Relaxed structures from a DFT study of the aqueous cleavage of the Si-Ge bond of SiH(GeH3)2-GeH3 (a cluster model of SiGe) by F⁻; 3 further explicit waters

They can include metastable forms and fragments. Learned potentials proposed many of the starting structures.

The reactants' complex (1 F, 3 Ge, 16 H, 3 O and 1 Si atoms, charge -1, singlet), relaxed in B3LYP-D4 in a continuum of water:
24
pbc="F F F"
Ge -1.3 -0.355 -0.88
Si -0.092 -0.737 1.146
Ge -1.308 0.217 2.968
Ge 0.176 -3.09 1.47
F 1.892 1.848 -1.625
O 0.19 2.159 -3.56
O 2.551 -0.654 -1.797
O 0.57 2.97 0.307
H -0.56 -0.923 -2.109
H -1.553 1.149 -1.122
H -2.674 -1.056 -0.791
H 1.25 -0.104 1.073
H -2.687 -0.464 3.098
H -0.558 0.033 4.305
H -1.54 1.727 2.751
H -1.204 -3.777 1.542
H 0.931 -3.394 2.781
H 0.965 -3.724 0.304
H 0.846 2.038 -2.816
H -0.638 1.801 -3.207
H 1.713 -1.125 -1.915
H 2.286 0.306 -1.716
H 1.076 2.522 -0.428
H -0.333 2.632 0.219

The products' complex (1 F, 3 Ge, 16 H, 3 O and 1 Si atoms, charge -1, singlet), relaxed in B3LYP-D4 in a continuum of water:
24
pbc="F F F"
Ge -1.427 -1.983 -0.597
Si 0.83 -1.183 -0.383
Ge 1.556 0.703 -1.687
Ge -2.257 2.084 -0.866
F 1.279 -2.245 -1.775
O 2.687 1.15 1.941
O -0.308 -1.678 3.219
O 0.467 -0.172 1.109
H -1.943 -1.954 -2.059
H -2.47 -1.201 0.244
H -1.559 -3.467 -0.153
H 1.812 -1.929 0.45
H 1.02 0.679 -3.142
H 3.103 0.743 -1.828
H 1.157 2.083 -1.102
H -1.633 1.911 0.53
H -1.923 3.49 -1.397
H -1.69 1.022 -1.819
H 1.867 0.679 1.638
H -3.784 1.923 -0.759
H 0.415 -1.627 3.862
H 3.026 1.58 1.142
H -0.218 0.503 0.975
H -0.009 -1.112 2.459

An intermediate (1 F, 3 Ge, 16 H, 3 O and 1 Si atoms, charge -1, singlet), relaxed in B3LYP-D4 in a continuum of water:
24
pbc="F F F"
Ge 2.919 -1.316 1.72
Si 0.594 -0.898 0.832
Ge 0.925 -2.392 -1.007
Ge 1.046 1.428 0.49
F -1.233 -0.624 0.268
O -3.049 2.612 -1.197
O -1.749 0.383 -2.152
O -2.779 1.367 1.34
H 3.14 -2.747 2.316
H 4.113 -1.177 0.718
H 3.362 -0.387 2.901
H 0 -1.375 2.111
H -0.314 -2.637 -1.903
H 1.411 -3.78 -0.521
H 2.045 -1.845 -1.926
H 0.001 2.205 -0.346
H 1.173 2.168 1.845
H 2.411 1.601 -0.22
H -2.589 1.846 -1.622
H -2.428 3.351 -1.283
H -1.55 -0.054 -1.29
H -2.313 -0.244 -2.629
H -2.217 0.624 1.033
H -2.921 1.891 0.522

An intermediate (1 F, 3 Ge, 16 H, 3 O and 1 Si atoms, charge -1, singlet), relaxed in B3LYP-D4 in a continuum of water:
24
pbc="F F F"
Ge -0.755 0.333 2.283
Si -1.771 -0.665 0.359
Ge -3.226 0.741 -0.917
Ge 0.812 1.483 -1.32
F -2.807 -1.808 1.014
O 3.403 0.651 0.697
O 2.338 -1.899 0.634
O 1.682 -2.101 -2.07
H 0.745 -0.011 2.378
H -0.89 1.868 2.235
H -1.437 -0.167 3.579
H -0.868 -1.52 -0.443
H -3.084 2.212 -0.482
H -4.703 0.324 -0.706
H -2.922 0.651 -2.426
H -0.152 2.609 -1.923
H 0.599 0.485 -2.563
H -0.384 0.793 -0.468
H 1.525 -1.845 1.16
H 2.727 1.066 0.101
H 2.738 -0.999 0.712
H 3.248 1.067 1.56
H 1.895 -2.032 -1.11
H 1.286 -1.238 -2.286

An intermediate (1 F, 3 Ge, 16 H, 3 O and 1 Si atoms, charge -1, singlet), relaxed in B3LYP-D4 in a continuum of water:
24
pbc="F F F"
Ge -0.112 3.573 0.07
Si 1.439 1.867 -0.55
Ge 1.745 0.052 0.979
Ge -1.298 -3.3 0.754
F 2.908 2.681 -0.367
O -2.114 -0.037 1.164
O -0.106 -1.566 -2.383
O -0.649 0.77 -1.019
H -1.128 3.043 1.104
H 0.607 4.789 0.698
H -0.912 4.082 -1.15
H 1.534 1.539 -1.989
H 3.177 0.065 1.564
H 0.763 0.165 2.164
H 1.518 -1.32 0.314
H -0.091 -3.908 1.614
H -2.117 -4.677 0.701
H -0.557 -3.579 -0.65
H -1.952 -1.02 1.105
H -1.576 0.243 1.923
H -0.268 -2.283 -1.735
H 0.846 -1.613 -2.561
H -1.191 0.5 -0.237
H -0.467 -0.067 -1.511

A reactant or product on its own (3 Ge, 10 H and 1 Si atoms, singlet), relaxed in B3LYP-D4 in a continuum of water:
14
pbc="F F F"
Ge -1.909 -0.69 0.993
Si -0.333 0.466 -0.381
Ge 1.278 1.575 0.994
Ge 0.77 -1.084 -1.828
H -2.629 0.277 1.957
H -1.181 -1.755 1.841
H -2.979 -1.405 0.141
H -1.051 1.481 -1.202
H 0.602 2.58 1.951
H 2.04 0.54 1.848
H 2.31 2.343 0.141
H 1.814 -0.373 -2.716
H 1.503 -2.151 -0.988
H -0.236 -1.806 -2.75
